Relaxed structures from a DFT study of CH3C(CH2)NC adsorbed on Ni/Si-terminated NiSi(111) precovered with 13.0 Si per nm²

They can include metastable forms and reference structures, such as a clean host or a free molecule. Learned potentials proposed many of the starting structures, and made any amorphous part.

A slab (C4H5NNi42Si63), relaxed in rev-vdW-DF2 with the first 51 atoms held:
115
Lattice="12.2077 0 0 -3.6401 9.4845 0 0 0 27.5" pbc="T T F"
Si 10.925 0.632 6
Si 5.643 3.794 6
Si 0.36 6.955 6
Ni 10.224 2.833 6.214
Ni 4.942 5.995 6.214
Ni -0.341 9.156 6.214
Si 5.426 0.475 6.349
Si 0.144 3.637 6.349
Si 7.069 6.798 6.349
Si 1.746 1.488 6.425
Si 8.671 4.65 6.425
Si 3.389 7.811 6.425
Ni 3.874 2.291 6.56
Ni -1.409 5.453 6.56
Ni 5.516 8.614 6.56
Si 8.455 1.331 6.774
Si 3.172 4.492 6.774
Si -2.11 7.654 6.774
Ni 6.365 2.25 7.511
Ni 1.083 5.412 7.511
Ni 8.008 8.573 7.511
Ni -0.119 1.743 7.78
Ni 6.806 4.905 7.78
Ni 1.523 8.066 7.78
Si 9.998 2.662 8.517
Si 4.716 5.824 8.517
Si -0.567 8.985 8.517
Ni 2.372 1.702 8.731
Ni 9.297 4.863 8.731
Ni 4.015 8.025 8.731
Si 6.102 0.357 8.942
Si 4.499 2.505 8.866
Si 0.82 3.518 8.942
Si -0.783 5.667 8.866
Si 7.745 6.68 8.942
Si 6.142 8.828 8.866
Ni 8.229 1.16 9.077
Ni 2.947 4.321 9.077
Ni -2.336 7.483 9.077
Si 0.603 0.2 9.291
Si 7.528 3.361 9.291
Si 2.246 6.522 9.291
Ni 10.721 1.119 10.028
Ni 5.438 4.28 10.028
Ni 0.156 7.441 10.028
Ni 4.236 0.612 10.296
Ni -1.046 3.773 10.296
Ni 5.879 6.934 10.296
Si 2.147 1.531 11.033
Si 9.072 4.692 11.033
Si 3.789 7.854 11.033
Ni 6.698 0.576 11.28
Ni 1.408 3.737 11.271
Ni 8.334 6.895 11.271
Si 8.842 1.346 11.362
Si 3.563 4.502 11.36
Si -1.723 7.688 11.357
Si 5.187 2.388 11.481
Si -0.103 5.558 11.454
Si 6.818 8.704 11.485
Ni 7.309 3.172 11.643
Ni 2.025 6.331 11.613
Ni -3.265 9.482 11.633
Si -0.295 2.227 11.793
Si 6.608 5.383 11.783
Si 1.32 8.549 11.774
Ni 9.804 3.115 12.524
Ni 4.477 6.266 12.538
Ni -0.784 9.472 12.569
Ni 3.302 2.622 12.765
Ni -1.987 5.758 12.772
Ni 4.941 8.921 12.798
Si 6.567 0.231 13.656
Si 1.301 3.444 13.672
Si 8.19 6.512 13.656
Ni 0.506 5.706 13.827
Si 1.057 0.171 13.95
Si 9.544 1.185 13.879
Ni 5.868 2.495 13.886
Si 4.157 4.351 13.927
Si -1.091 7.493 13.869
Ni 7.394 8.792 13.92
Si 8.095 3.456 14.034
Ni 6.329 5.061 14.03
Si 2.733 6.724 13.98
Ni 1.052 8.307 14.036
Ni -0.471 1.904 14.067
Si 3.964 1.082 14.341
Si -1.352 4.194 14.31
Si 5.521 7.318 14.347
Si 6.627 1.416 15.887
Si 0.891 4.852 15.912
Si 7.996 7.711 15.903
Si 0.76 2.441 15.963
Si 5.738 3.637 16.002
Si 7.501 5.339 15.994
Si -1.94 8.373 15.957
Si 2.249 8.637 15.986
Si 11.08 0.698 16.086
Si 8.935 1.796 16.104
Si 3.227 5.005 16.065
Si 0.209 7.27 16.085
Si 9.49 4.086 16.275
Si 4.081 7.178 16.251
Si 3.071 1.887 16.406
C 4.05 3.53 16.921
H 4.079 0.391 18.199
C 3.343 1.216 18.173
N 4.203 3.503 18.352
H 2.422 0.818 18.631
C 3.871 2.408 18.948
C 4.008 2.298 20.434
H 4.659 1.449 20.698
H 3.028 2.098 20.897
H 4.425 3.222 20.851

A slab (C4H5NNi42Si63), relaxed in rev-vdW-DF2 with the first 51 atoms held:
115
Lattice="12.2077 0 0 -3.6401 9.4845 0 0 0 27.5" pbc="T T F"
Si 10.925 0.632 6
Si 5.643 3.794 6
Si 0.36 6.955 6
Ni 10.224 2.833 6.214
Ni 4.942 5.995 6.214
Ni -0.341 9.156 6.214
Si 5.426 0.475 6.349
Si 0.144 3.637 6.349
Si 7.069 6.798 6.349
Si 1.746 1.488 6.425
Si 8.671 4.65 6.425
Si 3.389 7.811 6.425
Ni 3.874 2.291 6.56
Ni -1.409 5.453 6.56
Ni 5.516 8.614 6.56
Si 8.455 1.331 6.774
Si 3.172 4.492 6.774
Si -2.11 7.654 6.774
Ni 6.365 2.25 7.511
Ni 1.083 5.412 7.511
Ni 8.008 8.573 7.511
Ni -0.119 1.743 7.78
Ni 6.806 4.905 7.78
Ni 1.523 8.066 7.78
Si 9.998 2.662 8.517
Si 4.716 5.824 8.517
Si -0.567 8.985 8.517
Ni 2.372 1.702 8.731
Ni 9.297 4.863 8.731
Ni 4.015 8.025 8.731
Si 6.102 0.357 8.942
Si 4.499 2.505 8.866
Si 0.82 3.518 8.942
Si -0.783 5.667 8.866
Si 7.745 6.68 8.942
Si 6.142 8.828 8.866
Ni 8.229 1.16 9.077
Ni 2.947 4.321 9.077
Ni -2.336 7.483 9.077
Si 0.603 0.2 9.291
Si 7.528 3.361 9.291
Si 2.246 6.522 9.291
Ni 10.721 1.119 10.028
Ni 5.438 4.28 10.028
Ni 0.156 7.441 10.028
Ni 4.236 0.612 10.296
Ni -1.046 3.773 10.296
Ni 5.879 6.934 10.296
Si 2.147 1.531 11.033
Si 9.072 4.692 11.033
Si 3.789 7.854 11.033
Ni 6.693 0.579 11.259
Ni 1.406 3.742 11.309
Ni 8.332 6.896 11.28
Si -1.73 7.652 11.349
Si 8.847 1.347 11.357
Si 3.551 4.506 11.353
Si 5.156 2.384 11.479
Si -0.095 5.548 11.469
Si 6.826 8.711 11.482
Ni 0.381 0.001 11.649
Ni 7.288 3.15 11.613
Ni 2.024 6.338 11.654
Si -0.301 2.22 11.771
Si 6.626 5.378 11.771
Si 1.348 8.552 11.76
Ni 4.515 6.274 12.509
Ni -0.77 9.424 12.504
Ni 9.795 3.116 12.553
Ni 3.284 2.607 12.799
Ni -1.961 5.737 12.795
Ni 4.947 8.936 12.777
Si 6.566 0.255 13.65
Si 1.284 3.365 13.731
Si 8.223 6.516 13.665
Si 9.52 1.162 13.892
Ni 5.73 2.488 13.927
Si 7.937 3.355 13.873
Si 4.185 4.357 13.882
Ni 0.517 5.643 13.878
Si -1.045 7.486 13.852
Ni 7.455 8.778 13.943
Si 1.163 0.195 14.034
Ni -0.531 1.878 14.007
Ni 6.371 5.046 14.02
Si 2.817 6.612 14.027
Ni 1.116 8.239 13.997
Si 3.857 1 14.323
Si 5.555 7.332 14.298
Si -1.343 4.16 14.386
Si 6.43 1.488 15.907
Si 1.174 4.87 15.901
Si 7.572 5.364 15.93
Si 8.061 7.705 15.938
Si 2.329 8.629 15.929
Si 0.513 2.009 15.997
Si 0.399 7.143 16.048
Si 10.848 0.525 16.06
Si 8.78 1.822 16.082
Si 5.618 3.855 16.062
Si 3.518 5.06 16.088
Si -1.797 8.106 16.057
Si 2.531 0.849 16.328
Si 4.257 7.293 16.307
Si 9.517 4.058 16.36
C 0.208 3.625 16.866
H -1.926 5.766 17.929
C 10.037 4.697 18.107
N 0.021 3.644 18.201
H 9.134 4.697 18.739
C -1.015 4.068 18.831
C -1.077 3.968 20.323
H 10.27 3.35 20.627
H -0.156 3.526 20.722
H -1.23 4.963 20.772

A slab (C4H5NNi42Si63), relaxed in rev-vdW-DF2 with the first 51 atoms held:
115
Lattice="12.2077 0 0 -3.6401 9.4845 0 0 0 27.5" pbc="T T F"
Si 10.925 0.632 6
Si 5.643 3.794 6
Si 0.36 6.955 6
Ni 10.224 2.833 6.214
Ni 4.942 5.995 6.214
Ni -0.341 9.156 6.214
Si 5.426 0.475 6.349
Si 0.144 3.637 6.349
Si 7.069 6.798 6.349
Si 1.746 1.488 6.425
Si 8.671 4.65 6.425
Si 3.389 7.811 6.425
Ni 3.874 2.291 6.56
Ni -1.409 5.453 6.56
Ni 5.516 8.614 6.56
Si 8.455 1.331 6.774
Si 3.172 4.492 6.774
Si -2.11 7.654 6.774
Ni 6.365 2.25 7.511
Ni 1.083 5.412 7.511
Ni 8.008 8.573 7.511
Ni -0.119 1.743 7.78
Ni 6.806 4.905 7.78
Ni 1.523 8.066 7.78
Si 9.998 2.662 8.517
Si 4.716 5.824 8.517
Si -0.567 8.985 8.517
Ni 2.372 1.702 8.731
Ni 9.297 4.863 8.731
Ni 4.015 8.025 8.731
Si 6.102 0.357 8.942
Si 4.499 2.505 8.866
Si 0.82 3.518 8.942
Si -0.783 5.667 8.866
Si 7.745 6.68 8.942
Si 6.142 8.828 8.866
Ni 8.229 1.16 9.077
Ni 2.947 4.321 9.077
Ni -2.336 7.483 9.077
Si 0.603 0.2 9.291
Si 7.528 3.361 9.291
Si 2.246 6.522 9.291
Ni 10.721 1.119 10.028
Ni 5.438 4.28 10.028
Ni 0.156 7.441 10.028
Ni 4.236 0.612 10.296
Ni -1.046 3.773 10.296
Ni 5.879 6.934 10.296
Si 2.147 1.531 11.033
Si 9.072 4.692 11.033
Si 3.789 7.854 11.033
Ni 6.706 0.587 11.243
Ni 1.414 3.735 11.248
Ni 8.327 6.892 11.279
Si 8.844 1.355 11.358
Si 3.554 4.51 11.355
Si -1.726 7.644 11.379
Si 5.173 2.379 11.485
Si -0.095 5.552 11.46
Si 6.826 8.708 11.484
Ni 7.29 3.174 11.647
Ni 2.029 6.335 11.626
Ni -3.256 9.479 11.618
Si -0.312 2.22 11.769
Si 6.601 5.392 11.81
Si 1.355 8.559 11.769
Ni 9.774 3.124 12.549
Ni 4.476 6.273 12.534
Ni -0.785 9.407 12.505
Ni 3.288 2.604 12.776
Ni -1.966 5.774 12.787
Ni 4.954 8.936 12.781
Si 6.566 0.259 13.622
Si 1.242 3.374 13.603
Si 8.222 6.54 13.674
Ni 0.557 5.611 13.824
Si 1.081 0.312 13.924
Si 9.502 1.171 13.897
Ni 5.724 2.514 13.949
Si 7.956 3.415 13.938
Si 4.145 4.361 13.918
Ni -0.564 1.929 14.02
Si 2.698 6.653 14.036
Si -0.99 7.468 13.977
Ni 1.102 8.322 13.998
Ni 7.448 8.792 13.981
Ni 6.344 5.085 14.077
Si 3.874 1.021 14.313
Si -1.305 4.187 14.301
Si 5.51 7.343 14.325
Si 6.416 1.427 15.908
Si 8.224 7.716 15.94
Si 2.239 0.887 16.03
Si 1.036 5.14 16.046
Si 7.621 5.38 15.991
Si 10.832 0.497 16.078
Si 8.762 1.774 16.098
Si 5.636 3.832 16.091
Si 3.427 4.936 16.112
Si 2.01 8.584 16.097
Si 0.276 2.19 16.199
Si 9.563 3.991 16.242
Si 3.989 7.224 16.162
Si -1.63 8.039 16.204
C 0.04 3.854 16.952
Si 0.334 7.097 17.179
N -1.192 4.306 17.504
C -1.255 5.294 18.4
H 8.815 5.03 18.648
H 9.368 6.725 18.739
C -0.069 6.056 18.834
H 0.816 5.416 18.978
C 9.632 5.682 18.984
H -0.277 6.663 19.723
H 9.7 5.619 20.083

A slab (C4H5NNi42Si63), relaxed in rev-vdW-DF2 with the first 51 atoms held:
115
Lattice="12.2077 0 0 -3.6401 9.4845 0 0 0 27.5" pbc="T T F"
Si 10.925 0.632 6
Si 5.643 3.794 6
Si 0.36 6.955 6
Ni 10.224 2.833 6.214
Ni 4.942 5.995 6.214
Ni -0.341 9.156 6.214
Si 5.426 0.475 6.349
Si 0.144 3.637 6.349
Si 7.069 6.798 6.349
Si 1.746 1.488 6.425
Si 8.671 4.65 6.425
Si 3.389 7.811 6.425
Ni 3.874 2.291 6.56
Ni -1.409 5.453 6.56
Ni 5.516 8.614 6.56
Si 8.455 1.331 6.774
Si 3.172 4.492 6.774
Si -2.11 7.654 6.774
Ni 6.365 2.25 7.511
Ni 1.083 5.412 7.511
Ni 8.008 8.573 7.511
Ni -0.119 1.743 7.78
Ni 6.806 4.905 7.78
Ni 1.523 8.066 7.78
Si 9.998 2.662 8.517
Si 4.716 5.824 8.517
Si -0.567 8.985 8.517
Ni 2.372 1.702 8.731
Ni 9.297 4.863 8.731
Ni 4.015 8.025 8.731
Si 6.102 0.357 8.942
Si 4.499 2.505 8.866
Si 0.82 3.518 8.942
Si -0.783 5.667 8.866
Si 7.745 6.68 8.942
Si 6.142 8.828 8.866
Ni 8.229 1.16 9.077
Ni 2.947 4.321 9.077
Ni -2.336 7.483 9.077
Si 0.603 0.2 9.291
Si 7.528 3.361 9.291
Si 2.246 6.522 9.291
Ni 10.721 1.119 10.028
Ni 5.438 4.28 10.028
Ni 0.156 7.441 10.028
Ni 4.236 0.612 10.296
Ni -1.046 3.773 10.296
Ni 5.879 6.934 10.296
Si 2.147 1.531 11.033
Si 9.072 4.692 11.033
Si 3.789 7.854 11.033
Ni 6.685 0.58 11.264
Ni 1.414 3.736 11.274
Ni 8.329 6.896 11.282
Si -1.728 7.657 11.347
Si 8.835 1.334 11.351
Si 3.548 4.512 11.352
Si 5.157 2.388 11.479
Si -0.081 5.545 11.486
Si 6.828 8.711 11.483
Ni 7.288 3.164 11.637
Ni 2.026 6.34 11.645
Ni 0.38 0.009 11.658
Si -0.296 2.224 11.769
Si 6.619 5.385 11.793
Si 1.342 8.551 11.77
Ni 9.785 3.102 12.516
Ni 4.505 6.273 12.515
Ni -0.773 9.424 12.5
Ni 3.276 2.622 12.791
Ni -1.968 5.757 12.766
Ni 4.946 8.92 12.777
Si 6.565 0.251 13.651
Si 1.256 3.403 13.717
Si 8.23 6.515 13.676
Si 9.532 1.146 13.872
Ni 5.737 2.492 13.919
Si 7.976 3.357 13.915
Si 4.189 4.358 13.889
Ni 0.535 5.679 13.943
Si -1.071 7.501 13.877
Si 1.155 0.237 14.034
Ni -0.524 1.862 14.003
Si 2.799 6.616 14.04
Ni 1.092 8.263 14.013
Ni 7.46 8.767 13.965
Ni 6.382 5.043 14.054
Si 3.861 1.022 14.305
Si -1.297 4.139 14.259
Si 5.56 7.318 14.301
Si 6.424 1.502 15.908
Si 2.307 8.642 15.939
Si 8.765 1.83 16.046
Si 7.687 5.323 15.961
Si 8.093 7.683 15.956
Si 10.79 0.476 16.07
Si 5.668 3.867 16.088
Si 1.151 4.856 16.065
Si 3.51 4.984 16.093
Si 0.399 7.137 16.069
Si -1.78 8.11 16.117
Si 2.371 0.911 16.177
Si 0.325 2.088 16.188
Si 9.681 4.006 16.269
Si 4.19 7.245 16.253
C 0.037 3.712 16.973
N -1.208 4.179 17.484
H 9.315 6.231 18.415
C -1.247 4.855 18.712
H 8.835 4.646 19.061
C 9.623 5.418 19.096
H 0.799 4.551 19.235
C -0.159 4.993 19.501
H 9.658 5.823 20.115
H -0.238 5.539 20.439
